Relaxed structures from a DFT study of Cu on Sn's site in free-standing monolayer 1T-SnS2

They can include metastable forms and reference structures, such as a clean host or a free molecule. Learned potentials proposed many of the starting structures, and made any amorphous part.

A slab (CuS72Sn35, charge +2, net moment 1 μB), relaxed in r2SCAN+rVV10:
108
Lattice="21.931 0 0 -10.9655 18.9928 0 0 0 19" pbc="T T F"
S 19.984 1.231 7.746
S 18.148 4.382 7.919
S 16.513 1.058 8.047
S 9.106 1.046 8.129
S 12.795 1.057 8.081
S 3.633 4.211 8.099
S 7.277 4.194 8.119
S 10.936 4.218 8.103
S 14.579 4.237 8.051
S 0.049 4.299 8.062
S -1.848 7.443 8.069
S 1.839 7.403 8.126
S 5.481 7.386 8.112
S 9.123 7.379 8.127
S 12.764 7.396 8.115
S 16.397 7.45 8.072
S 7.316 10.54 8.145
S -3.673 10.574 8.114
S 0.007 10.568 8.111
S 3.663 10.552 8.125
S -1.83 13.727 8.129
S 1.839 13.72 8.113
S 5.501 13.697 8.128
S 7.34 16.826 8.111
S -0.002 16.881 8.113
S 3.674 16.876 8.09
S 10.959 10.553 8.179
S 14.597 10.562 8.15
S -5.495 13.713 8.168
S 9.157 13.686 8.202
S 12.802 13.698 8.233
S -3.674 16.877 8.188
S -0.007 1.037 8.305
S 5.363 0.978 8.252
S -7.308 16.89 8.278
S 11.014 16.797 8.36
Sn 19.923 3.41 9.297
Sn 12.778 3.165 9.549
Sn 16.398 3.182 9.473
Sn 18.205 6.432 9.513
Sn 3.656 18.982 9.534
Sn 5.501 3.145 9.595
Sn 9.141 3.158 9.587
Sn 7.314 6.325 9.585
Sn 10.953 6.322 9.586
Sn 14.588 6.342 9.552
Sn 3.688 6.422 9.593
Sn -0.043 6.457 9.552
Sn 5.493 9.518 9.601
Sn 9.133 9.48 9.625
Sn 12.777 9.482 9.626
Sn 16.421 9.519 9.592
Sn -1.843 9.554 9.566
Sn 1.831 9.55 9.592
Sn 7.308 12.638 9.632
Sn -3.645 12.659 9.603
Sn 0.01 12.684 9.583
Sn 3.664 12.674 9.59
Sn -1.8 15.819 9.61
Sn 1.841 15.831 9.572
Sn 5.487 15.809 9.573
Sn 7.3 18.915 9.559
Sn -3.598 18.966 9.649
Sn 0.022 18.984 9.573
Sn 1.887 3.477 9.66
Sn 10.961 12.626 9.7
Sn 14.624 12.62 9.662
Sn -5.441 15.755 9.673
Sn 9.124 15.755 9.694
Sn 12.821 15.722 9.773
Sn -7.14 18.797 9.924
Cu 11.036 18.435 9.995
S 0.041 1.775 10.298
S 18.388 2.173 10.846
S 3.514 2.111 11.008
S 10.974 2.101 11.036
S 14.656 2.109 10.983
S -1.842 5.276 10.95
S 5.432 5.252 11.042
S 12.794 5.253 11.03
S 16.459 5.263 10.969
S -3.654 8.448 11.035
S -0.02 8.48 11.049
S 3.661 14.788 11.049
S 1.854 17.948 11.029
S 9.085 17.944 11.018
S 5.477 17.963 11.023
S 7.291 2.1 11.079
S 9.114 5.251 11.054
S 1.775 5.387 11.132
S 7.282 8.407 11.069
S 10.952 8.401 11.081
S 14.623 8.412 11.059
S 3.645 8.463 11.074
S -5.457 11.581 11.091
S -1.814 11.615 11.06
S 1.829 11.627 11.062
S 5.466 11.599 11.081
S 9.111 11.562 11.121
S 12.801 11.559 11.134
S -3.607 14.744 11.105
S 7.267 14.746 11.103
S 0.027 14.778 11.061
S -1.773 17.934 11.083
S -7.244 14.704 11.172
S 10.951 14.708 11.208
S -9.054 17.872 11.18
S -5.324 17.867 11.254

A slab (CuS72Sn35, charge +2, net moment 1 μB), relaxed in r2SCAN+rVV10:
108
Lattice="21.931 0 0 -10.9655 18.9928 0 0 0 19" pbc="T T F"
S 20.109 0.917 7.843
S 10.84 16.974 7.842
S 12.804 7.401 7.931
S 16.48 7.383 7.931
S -3.636 10.572 7.933
S 14.625 10.594 7.929
S 16.52 1.043 8.025
S 9.113 1.074 8.024
S 12.814 1.067 7.982
S 7.273 4.21 8.049
S 10.965 4.228 7.973
S 14.656 4.219 7.952
S 18.378 4.167 8.018
S -1.785 7.375 7.986
S 5.477 7.37 8.028
S 9.134 7.396 7.973
S 0.026 10.559 7.972
S 3.668 10.555 7.994
S 7.322 10.577 7.983
S 10.973 10.596 7.95
S -1.816 13.75 7.969
S 1.844 13.736 7.983
S 5.49 13.735 8.008
S -5.48 13.774 7.981
S 9.154 13.799 8.022
S 12.789 13.847 8.015
S 0.001 16.906 7.99
S 3.666 16.895 8.008
S 1.85 7.364 8.063
S -3.673 16.928 8.057
S 7.279 16.875 8.06
S 5.37 1.033 8.208
S 0.094 4.17 8.163
S 3.571 4.15 8.209
S -7.319 17.006 8.162
S 10.871 18.949 8.379
Sn 12.812 3.187 9.431
Sn 16.463 3.175 9.44
Sn 14.634 6.347 9.395
Sn -3.647 6.366 9.434
Sn 10.986 6.352 9.417
Sn -5.469 9.514 9.388
Sn -1.819 9.533 9.424
Sn 9.157 9.517 9.431
Sn 12.805 9.514 9.394
Sn -7.285 12.665 9.429
Sn -3.628 12.665 9.421
Sn 0.015 12.68 9.434
Sn 10.973 12.683 9.437
Sn 10.993 0.017 9.462
Sn 14.616 0.007 9.472
Sn 9.164 3.192 9.479
Sn -0.004 6.422 9.533
Sn 7.337 6.355 9.481
Sn 1.843 9.537 9.474
Sn 5.503 9.527 9.466
Sn 3.659 12.672 9.461
Sn 7.306 12.67 9.472
Sn -5.415 15.794 9.528
Sn -1.794 15.835 9.469
Sn 1.829 15.84 9.459
Sn 5.444 15.815 9.51
Sn 7.382 0.013 9.555
Sn 5.511 3.191 9.589
Sn -1.79 3.255 9.611
Sn 3.693 6.403 9.561
Sn -9.05 15.827 9.61
Sn 9.058 15.836 9.571
Sn 7.269 18.934 9.574
Sn 1.817 3.412 9.886
Sn -7.113 18.876 9.887
Cu 10.941 18.986 10.644
S 10.995 2.131 10.92
S 14.646 2.132 10.91
S 18.329 2.101 10.938
S 9.168 5.303 10.926
S 12.821 5.301 10.879
S 16.473 5.29 10.881
S -3.652 8.474 10.878
S -0.007 8.516 10.949
S 7.335 8.471 10.922
S 10.993 8.467 10.879
S 14.641 8.463 10.853
S -5.462 11.609 10.875
S -1.818 11.624 10.895
S 1.83 11.634 10.927
S 5.49 11.62 10.935
S 9.163 11.633 10.91
S 12.81 11.636 10.879
S -3.603 14.745 10.944
S 0.015 14.777 10.925
S 10.975 14.837 10.936
S 1.833 17.952 10.933
S 7.341 2.124 11.008
S 5.502 5.309 11.01
S -1.831 5.363 10.99
S 3.68 8.509 10.97
S -7.244 14.738 10.987
S 7.276 14.743 10.989
S 3.634 14.771 10.95
S -1.766 17.94 10.964
S 5.431 17.935 10.991
S 9.038 17.888 11.036
S 3.606 2.091 11.096
S -0.006 2.186 11.051
S -9.084 17.905 11.055
S 1.839 5.484 11.158
S -5.305 17.857 11.154

A slab (CuS72Sn35, charge +2, net moment 3 μB), relaxed in r2SCAN+rVV10:
108
Lattice="21.931 0 0 -10.9655 18.9928 0 0 0 19" pbc="T T F"
S 0.639 0.996 7.589
S 20.629 0.999 7.745
S 12.819 1.048 8.294
S 9.114 1.051 8.293
S 7.268 4.201 8.3
S 10.965 4.21 8.279
S 14.662 4.198 8.293
S 5.46 7.367 8.313
S 9.13 7.374 8.284
S 12.801 7.374 8.282
S 16.47 7.369 8.305
S -3.655 10.549 8.313
S 7.306 10.543 8.297
S 10.964 10.549 8.293
S 14.623 10.542 8.292
S 0.001 10.551 8.331
S 3.654 10.551 8.317
S -5.486 13.709 8.291
S -1.83 13.721 8.308
S 1.828 13.721 8.311
S 5.485 13.713 8.302
S 9.132 13.714 8.299
S 12.792 13.708 8.285
S -7.285 16.925 8.32
S -3.666 16.892 8.325
S -0.001 16.882 8.305
S 3.666 16.889 8.333
S 10.948 16.874 8.324
S 5.371 1.025 8.373
S 16.57 1.01 8.384
S 3.546 4.167 8.396
S 18.374 4.177 8.362
S 0.024 4.317 8.419
S -1.824 7.398 8.363
S 1.83 7.398 8.374
S 7.284 16.926 8.351
Cu 10.914 18.86 9.632
Sn 12.796 3.164 9.749
Sn 10.967 6.326 9.743
Sn 12.779 15.814 9.73
Sn 5.475 3.165 9.794
Sn 9.138 3.166 9.751
Sn 16.461 3.159 9.781
Sn 7.317 6.331 9.76
Sn 14.617 6.328 9.754
Sn -3.671 6.379 9.812
Sn 3.675 6.387 9.829
Sn -1.839 9.541 9.807
Sn 1.838 9.542 9.812
Sn 5.495 9.51 9.779
Sn 9.143 9.489 9.758
Sn 12.789 9.489 9.755
Sn 16.435 9.508 9.774
Sn -3.657 12.66 9.772
Sn -0.001 12.674 9.78
Sn 3.655 12.66 9.777
Sn 7.317 12.65 9.771
Sn 10.965 12.655 9.771
Sn 14.61 12.652 9.762
Sn -5.466 15.774 9.769
Sn -1.821 15.82 9.78
Sn 1.818 15.82 9.783
Sn 5.461 15.775 9.787
Sn 9.142 15.809 9.769
Sn -3.618 18.979 9.795
Sn 0 18.987 9.761
Sn 3.621 18.977 9.799
Sn -1.786 3.348 9.948
Sn -0.002 6.45 9.864
Sn 1.795 3.377 10.025
Sn 7.164 18.845 10.02
Sn -7.156 18.852 9.981
S 0.001 1.914 10.961
S -9.261 18.07 10.997
S 9.236 18.031 11.077
S 3.588 2.072 11.245
S 7.295 2.096 11.238
S 10.966 2.104 11.214
S 14.64 2.098 11.235
S 18.36 2.083 11.23
S 9.134 5.26 11.217
S 12.801 5.26 11.214
S 16.465 5.259 11.24
S 7.312 8.43 11.23
S 10.967 8.423 11.219
S 14.621 8.427 11.226
S -5.494 11.619 11.237
S 5.491 11.617 11.243
S 9.141 11.599 11.233
S 12.793 11.6 11.229
S -7.327 14.797 11.221
S -3.654 14.763 11.246
S 7.317 14.782 11.243
S 10.974 14.777 11.24
S 5.471 5.265 11.253
S -3.668 8.466 11.269
S -0.003 8.511 11.308
S 3.67 8.474 11.279
S -1.834 11.633 11.26
S 1.829 11.634 11.263
S -0.003 14.777 11.253
S 3.645 14.76 11.255
S -1.813 17.936 11.25
S 1.808 17.936 11.252
S -1.819 5.359 11.372
S 1.821 5.393 11.411
S -5.398 17.871 11.355
S 5.382 17.87 11.372

A slab (CuS72Sn35, charge +2, net moment 1 μB), relaxed in r2SCAN+rVV10:
108
Lattice="21.931 0 0 -10.9655 18.9928 0 0 0 19" pbc="T T F"
S 20.543 1.424 7.741
S 3.658 4.224 7.743
S 7.277 4.184 7.924
S -0.176 4.452 7.916
S 9.123 1.024 8.004
S 12.814 1.046 8.002
S 16.547 1.052 8.039
S 10.927 4.218 7.971
S 14.568 4.252 7.954
S 18.241 4.279 7.97
S 1.799 7.446 7.995
S 5.465 7.398 7.952
S 9.119 7.388 7.986
S 12.766 7.411 8.013
S 16.428 7.431 8.02
S -1.864 7.462 8.047
S 7.307 10.553 8.05
S 9.171 13.621 8.045
S 5.374 0.913 8.094
S 0.604 1.108 8.108
S -3.66 10.584 8.079
S 0.004 10.581 8.072
S 3.674 10.594 8.057
S 10.972 10.557 8.085
S 14.609 10.577 8.093
S -5.487 13.723 8.125
S -1.809 13.722 8.094
S 1.87 13.742 8.089
S 5.548 13.773 8.117
S -3.665 16.845 8.11
S 0.034 16.869 8.064
S 3.739 16.901 8.103
S 12.797 13.747 8.206
S -7.335 16.893 8.229
S 7.463 17.018 8.254
S 10.993 16.961 8.426
Sn 1.758 3.32 8.998
Sn 5.435 3.116 9.332
Sn 9.102 3.153 9.434
Sn 12.747 3.179 9.44
Sn 16.366 3.249 9.406
Sn 7.279 6.302 9.404
Sn 3.631 6.353 9.37
Sn 10.982 -0.001 9.487
Sn 14.614 0.029 9.515
Sn 19.997 3.258 9.467
Sn 10.934 6.321 9.458
Sn -0.035 6.427 9.497
Sn 14.581 6.364 9.464
Sn 18.235 6.384 9.488
Sn -1.838 9.538 9.544
Sn 1.837 9.535 9.512
Sn 5.475 9.485 9.494
Sn 9.124 9.462 9.506
Sn 12.785 9.479 9.541
Sn 16.439 9.508 9.536
Sn 9.217 15.615 9.457
Sn -3.609 18.97 9.517
Sn -7.293 12.634 9.612
Sn 7.312 12.617 9.559
Sn 11.003 12.596 9.621
Sn -3.636 12.657 9.57
Sn 0.023 12.679 9.554
Sn 3.679 12.686 9.557
Sn -5.437 15.765 9.628
Sn -1.791 15.82 9.557
Sn 1.86 15.841 9.556
Sn 5.526 15.858 9.612
Sn 18.198 0.112 9.693
Sn -9.111 15.783 9.778
Cu -10.677 18.753 9.905
Sn -7.166 18.789 9.859
S 3.314 2.113 10.655
S 1.783 5.126 10.777
S 5.383 5.195 10.811
S 7.222 2.121 10.9
S 10.93 2.121 10.918
S 14.594 2.154 10.912
S 9.074 5.25 10.896
S 12.76 5.268 10.918
S 16.399 5.312 10.921
S 3.64 8.384 10.933
S 7.27 8.375 10.932
S 18.14 2.309 10.956
S -1.828 5.27 10.965
S -3.657 8.434 10.999
S 10.931 8.398 10.969
S 14.603 8.424 10.986
S 0.015 8.454 10.997
S -5.455 11.575 11.043
S -1.801 11.61 11.029
S 1.854 11.613 11.011
S 5.489 11.591 11.012
S 9.117 11.56 11.019
S 0.042 14.784 11.025
S 3.697 14.796 11.041
S 7.396 14.823 11.03
S -1.777 17.955 10.99
S 1.855 17.97 10.988
S 12.8 11.554 11.073
S -7.236 14.702 11.132
S -3.596 14.75 11.058
S 10.913 14.703 11.136
S 5.5 17.995 11.086
S -9.004 17.861 11.225
S -5.303 17.889 11.161
S 9.346 18.78 11.184
S -0.567 1.54 11.259

A slab (CuS72Sn35, net moment 1 μB), relaxed in r2SCAN+rVV10:
108
Lattice="21.931 0 0 -10.9655 18.9928 0 0 0 19" pbc="T T F"
S 5.437 1.06 8.042
S 9.124 1.051 8.04
S 12.806 1.051 8.036
S 16.495 1.06 8.034
S 7.291 4.211 8.045
S 10.965 4.213 8.034
S 14.639 4.212 8.04
S 5.466 7.371 8.047
S 9.132 7.373 8.031
S 12.799 7.374 8.03
S 16.466 7.372 8.046
S 7.303 10.542 8.023
S 10.966 10.535 8.01
S 14.629 10.543 8.025
S -3.651 10.554 8.047
S 3.652 10.552 8.045
S -5.483 13.72 8.028
S -1.829 13.724 8.046
S 1.828 13.723 8.043
S 5.484 13.719 8.022
S 9.136 13.701 7.978
S 12.797 13.702 7.98
S -7.307 16.9 8.004
S -3.662 16.89 8.041
S -0.001 16.885 8.046
S 3.662 16.89 8.035
S 7.308 16.9 7.998
S 10.967 16.916 7.978
S 0.001 4.231 8.096
S 3.609 4.185 8.079
S 18.324 4.185 8.074
S -1.82 7.385 8.067
S 1.822 7.384 8.068
S 0 10.554 8.054
S 1.648 0.989 8.176
S 20.286 0.988 8.173
Sn 9.177 15.845 9.403
Sn 12.754 15.845 9.407
Cu 0 0.001 9.497
Sn 3.606 0 9.501
Sn 7.286 0 9.506
Sn 10.966 0 9.504
Sn 14.646 0 9.498
Sn 18.325 0 9.495
Sn 5.46 3.16 9.522
Sn 9.131 3.161 9.5
Sn 12.801 3.161 9.496
Sn 16.471 3.16 9.515
Sn -3.643 6.324 9.526
Sn 0 6.333 9.548
Sn 3.643 6.324 9.529
Sn 7.304 6.325 9.503
Sn 10.966 6.325 9.496
Sn 14.628 6.325 9.501
Sn -5.482 9.497 9.504
Sn -1.828 9.501 9.523
Sn 1.829 9.501 9.522
Sn 5.483 9.497 9.503
Sn 9.137 9.492 9.485
Sn 12.795 9.492 9.484
Sn -3.662 12.669 9.507
Sn 0 12.668 9.513
Sn 3.662 12.669 9.503
Sn 7.323 12.67 9.474
Sn 10.966 12.66 9.453
Sn 14.609 12.67 9.478
Sn -5.505 15.834 9.488
Sn -1.834 15.832 9.512
Sn 1.835 15.832 9.508
Sn 5.506 15.833 9.48
Sn -1.788 3.148 9.59
Sn 1.789 3.148 9.594
S -9.321 18.006 10.821
S 9.32 18.006 10.818
S 9.145 11.61 10.936
S 12.786 11.61 10.937
S -7.359 14.809 10.927
S 7.359 14.81 10.921
S 10.965 14.764 10.902
S -0.001 2.075 11.017
S 3.656 2.092 11
S 7.303 2.103 10.97
S 10.967 2.108 10.963
S 14.63 2.102 10.964
S 18.274 2.092 10.994
S -1.83 5.289 11.02
S 1.83 5.29 11.022
S 5.482 5.274 10.981
S 9.137 5.27 10.965
S 12.796 5.27 10.963
S 16.451 5.272 10.977
S -3.662 8.449 10.982
S 7.314 8.441 10.961
S 10.966 8.44 10.954
S 14.618 8.44 10.961
S 0.001 8.457 10.995
S 3.663 8.45 10.982
S -5.501 11.622 10.961
S -1.833 11.619 10.978
S 1.835 11.619 10.977
S 5.502 11.623 10.958
S -3.675 14.782 10.966
S 0.002 14.781 10.975
S 3.677 14.783 10.96
S -5.531 17.934 10.967
S -1.841 17.943 10.971
S 1.844 17.943 10.967
S 5.531 17.934 10.959

A slab (CuS72Sn35, net moment 1 μB), relaxed in r2SCAN+rVV10:
108
Lattice="21.931 0 0 -10.9655 18.9928 0 0 0 19" pbc="T T F"
S 9.132 13.552 7.613
S 16.382 1.125 7.701
S -5.462 13.716 7.738
S 12.794 13.689 7.726
S -7.289 16.895 7.734
S 9.123 1.056 7.814
S 12.776 1.061 7.783
S 10.94 4.213 7.803
S 14.606 4.235 7.789
S 18.293 4.208 7.822
S -1.812 7.399 7.792
S 1.827 7.376 7.843
S 5.458 7.356 7.839
S 9.113 7.353 7.803
S 12.777 7.37 7.78
S 16.444 7.383 7.771
S 3.662 10.548 7.809
S 7.287 10.501 7.772
S 10.964 10.502 7.753
S 14.62 10.536 7.75
S -3.639 10.56 7.758
S 0.021 10.562 7.793
S -1.8 13.728 7.774
S 1.853 13.731 7.791
S 5.499 13.719 7.764
S -3.637 16.894 7.782
S 0.021 16.893 7.796
S 3.681 16.904 7.78
S 7.369 16.939 7.78
S 5.457 1.064 7.855
S -0.006 4.211 7.901
S 3.622 4.197 7.905
S 7.274 4.202 7.852
S 10.932 16.955 7.86
S 1.722 1.045 8.016
S 20.275 0.943 8.124
Sn 9.21 15.615 8.938
Sn 18.173 0.162 9.087
Sn 14.605 0.022 9.232
Sn -3.656 6.37 9.25
Sn -5.476 9.511 9.221
Sn -1.825 9.51 9.245
Sn 9.131 9.465 9.242
Sn 12.797 9.481 9.233
Sn 7.308 12.614 9.202
Sn 11.002 12.605 9.198
Sn -7.292 12.657 9.198
Sn -3.649 12.671 9.221
Sn -9.123 15.819 9.179
Sn -5.494 15.831 9.211
Sn -1.827 15.831 9.249
Sn 5.519 15.839 9.215
Sn 10.954 0.003 9.265
Sn 9.114 3.155 9.29
Sn 12.771 3.173 9.255
Sn 16.424 3.233 9.278
Sn -0.013 6.335 9.312
Sn 3.634 6.31 9.334
Sn 7.289 6.308 9.302
Sn 10.95 6.32 9.267
Sn 14.608 6.349 9.251
Sn 1.826 9.496 9.28
Sn 5.472 9.472 9.276
Sn 0.008 12.669 9.253
Sn 3.665 12.666 9.255
Sn 1.843 15.833 9.257
Sn -7.365 18.976 9.301
Sn -3.679 18.986 9.28
Sn 1.82 3.11 9.392
Sn 5.452 3.14 9.356
Sn 20.077 3.192 9.351
Cu -10.827 18.796 9.352
S 10.917 14.732 10.618
S 7.428 14.827 10.597
S 10.97 2.105 10.735
S 14.608 2.111 10.706
S 18.172 2.103 10.75
S 12.788 5.278 10.723
S 16.424 5.323 10.729
S 7.314 8.445 10.74
S 10.965 8.441 10.714
S -3.678 8.482 10.705
S -0.011 8.475 10.743
S 14.618 8.456 10.702
S -5.483 11.61 10.68
S -1.828 11.623 10.705
S 1.843 11.631 10.728
S 5.508 11.633 10.715
S 9.143 11.602 10.666
S 12.8 11.595 10.683
S -7.312 14.727 10.662
S -3.659 14.768 10.691
S 0.019 14.781 10.717
S 3.71 14.798 10.706
S -9.123 17.797 10.695
S -5.486 17.901 10.724
S -1.814 17.927 10.731
S 1.868 17.943 10.72
S 5.605 17.975 10.655
S 7.32 2.091 10.777
S 1.802 5.308 10.813
S 5.481 5.277 10.798
S 9.14 5.272 10.752
S -1.899 5.387 10.77
S 3.656 8.461 10.764
S 3.674 2.072 10.853
S -0.155 2.497 11.143
S 21.353 0.547 11.387

A slab (CuS72Sn35, net moment 1 μB), relaxed in r2SCAN+rVV10:
108
Lattice="21.931 0 0 -10.9655 18.9928 0 0 0 19" pbc="T T F"
S 20.324 1.382 7.775
S 0.424 1.035 7.887
S 12.819 1.059 8.01
S 16.564 1.071 8.014
S 7.253 4.185 8.045
S 10.94 4.223 8.037
S 14.62 4.245 8.032
S 3.69 16.88 8.03
S 9.115 1.036 8.058
S 3.525 4.125 8.059
S 18.28 4.296 8.067
S -0.055 4.424 8.059
S 1.804 7.433 8.1
S 5.439 7.358 8.07
S 9.115 7.386 8.076
S 12.781 7.408 8.091
S 16.438 7.43 8.104
S -1.853 7.464 8.12
S 7.309 10.546 8.112
S -3.67 10.584 8.137
S -0.003 10.572 8.119
S 3.66 10.564 8.095
S -1.829 13.722 8.123
S 1.841 13.719 8.082
S 5.516 13.713 8.086
S 0.005 16.873 8.064
S 7.378 16.872 8.067
S 5.368 0.94 8.199
S 10.965 10.573 8.157
S 14.61 10.578 8.158
S -5.494 13.726 8.173
S 9.172 13.723 8.18
S 12.802 13.748 8.241
S -3.67 16.863 8.159
S -7.304 16.917 8.275
S 11.021 16.905 8.32
Sn 11.003 0 9.5
Sn 14.674 0.008 9.463
Sn 5.41 3.128 9.502
Sn 1.612 3.196 9.52
Sn 9.115 3.158 9.503
Sn 12.797 3.17 9.479
Sn 16.468 3.187 9.48
Sn 3.601 6.313 9.53
Sn 7.276 6.307 9.513
Sn 10.947 6.324 9.525
Sn 14.61 6.339 9.54
Sn 1.863 15.84 9.519
Sn 5.528 15.842 9.515
Sn 7.389 18.968 9.537
Sn -1.819 3.236 9.565
Sn -3.674 6.368 9.571
Sn -0.032 6.409 9.596
Sn -1.84 9.533 9.598
Sn 1.836 9.523 9.574
Sn 5.473 9.489 9.557
Sn 9.126 9.487 9.578
Sn 12.778 9.496 9.604
Sn 16.432 9.511 9.605
Sn -3.649 12.664 9.613
Sn 0.018 12.678 9.571
Sn 3.68 12.679 9.552
Sn 7.327 12.668 9.591
Sn -1.797 15.825 9.579
Sn -3.612 18.979 9.586
Sn 10.963 12.671 9.675
Sn 14.608 12.66 9.665
Sn -5.459 15.778 9.667
Sn 9.183 15.861 9.654
Sn 12.773 15.842 9.766
Cu -10.881 18.847 9.825
Sn -7.166 18.815 9.946
S 3.502 2.098 10.94
S 14.639 2.11 10.926
S 18.286 2.127 10.946
S -0.062 2.055 10.97
S 7.278 2.112 10.991
S 10.969 2.109 10.95
S 5.43 5.228 10.966
S 9.105 5.249 10.975
S -1.854 5.315 11.049
S 1.799 5.266 11.015
S 12.775 5.253 10.977
S 16.426 5.27 10.999
S 3.65 8.423 11.018
S 7.281 8.397 11.01
S 10.939 8.401 11.034
S 14.603 8.421 11.049
S 1.851 11.632 11.033
S 5.481 11.603 11.029
S 0.045 14.794 11.022
S 3.684 14.803 10.99
S 7.299 14.791 11.044
S -1.759 17.953 11.02
S 1.877 17.963 10.954
S 5.51 17.968 10.958
S 9.191 18.04 10.975
S -3.668 8.459 11.061
S 0.003 8.485 11.063
S -5.472 11.601 11.092
S -1.806 11.628 11.064
S 9.111 11.571 11.081
S 12.785 11.573 11.118
S -3.601 14.759 11.089
S -7.27 14.749 11.157
S 10.944 14.737 11.195
S -5.3 17.875 11.225
S -9.099 17.959 11.167

A slab (CuS72Sn35, net moment 3 μB), relaxed in r2SCAN+rVV10:
108
Lattice="21.931 0 0 -10.9655 18.9928 0 0 0 19" pbc="T T F"
S 5.475 1.056 8.024
S 9.138 1.053 8.024
S 12.798 1.053 8.03
S 16.456 1.055 8.035
S -0.001 4.233 8.024
S 3.65 4.216 8.027
S 7.307 4.22 8.025
S 10.968 4.22 8.023
S 14.626 4.218 8.031
S 18.28 4.214 8.033
S -1.83 7.389 8.032
S 1.829 7.39 8.031
S 5.48 7.388 8.027
S 9.138 7.388 8.024
S 12.795 7.387 8.026
S 16.451 7.385 8.029
S -3.655 10.553 8.033
S 0 10.553 8.035
S 3.655 10.554 8.036
S 7.31 10.556 8.032
S 10.965 10.558 8.032
S 14.621 10.554 8.029
S -5.483 13.715 8.031
S -1.827 13.717 8.034
S 1.829 13.718 8.037
S 5.483 13.716 8.039
S 9.141 13.725 8.038
S 12.788 13.724 8.033
S -7.304 16.876 8.023
S -3.653 16.883 8.028
S 0.002 16.882 8.033
S 3.654 16.883 8.037
S 7.302 16.876 8.032
S 1.75 1.014 8.145
S 20.179 1.013 8.147
S 10.963 16.971 8.158
Cu -0.003 0.007 9.494
Sn 3.654 0.002 9.493
Sn 7.309 0.001 9.49
Sn 10.966 0.001 9.494
Sn 14.624 0.001 9.501
Sn 18.28 0.002 9.502
Sn -1.825 3.164 9.5
Sn 1.826 3.167 9.498
Sn 5.479 3.165 9.495
Sn 9.138 3.166 9.487
Sn 12.795 3.166 9.492
Sn 16.453 3.164 9.504
Sn -3.654 6.329 9.497
Sn 0 6.328 9.492
Sn 3.655 6.33 9.494
Sn 7.31 6.331 9.489
Sn 10.966 6.331 9.489
Sn 14.622 6.331 9.493
Sn -5.482 9.496 9.496
Sn -1.828 9.497 9.499
Sn 1.827 9.496 9.5
Sn 5.483 9.496 9.497
Sn 9.138 9.497 9.493
Sn 12.793 9.497 9.493
Sn -7.311 12.663 9.497
Sn -3.656 12.663 9.498
Sn 0 12.663 9.501
Sn 3.656 12.663 9.504
Sn 7.311 12.663 9.503
Sn 10.965 12.665 9.506
Sn -9.137 15.825 9.503
Sn -5.486 15.83 9.489
Sn -1.828 15.828 9.497
Sn 1.828 15.828 9.502
Sn 5.485 15.83 9.5
Sn 9.135 15.826 9.509
S -9.218 17.986 10.844
S 0.002 2.024 10.854
S 9.218 17.984 10.854
S 3.667 2.117 10.967
S 7.313 2.11 10.954
S 10.964 2.112 10.956
S 14.617 2.111 10.963
S 18.267 2.117 10.975
S -1.823 5.272 10.965
S 1.825 5.273 10.963
S 5.485 5.278 10.956
S 9.138 5.276 10.953
S 12.792 5.277 10.956
S 16.447 5.28 10.962
S -3.656 8.44 10.963
S 0 8.439 10.962
S 3.656 8.438 10.963
S 7.312 8.439 10.958
S 10.966 8.44 10.957
S 14.62 8.441 10.958
S -5.485 11.608 10.963
S -1.829 11.607 10.965
S 1.827 11.606 10.968
S 5.485 11.606 10.968
S 9.136 11.603 10.965
S 12.797 11.604 10.962
S -7.311 14.778 10.965
S -3.659 14.775 10.96
S -0.002 14.774 10.966
S 3.657 14.774 10.968
S 7.311 14.776 10.973
S 10.967 14.759 10.977
S -5.489 17.939 10.959
S -1.831 17.941 10.96
S 1.828 17.941 10.965
S 5.49 17.939 10.969
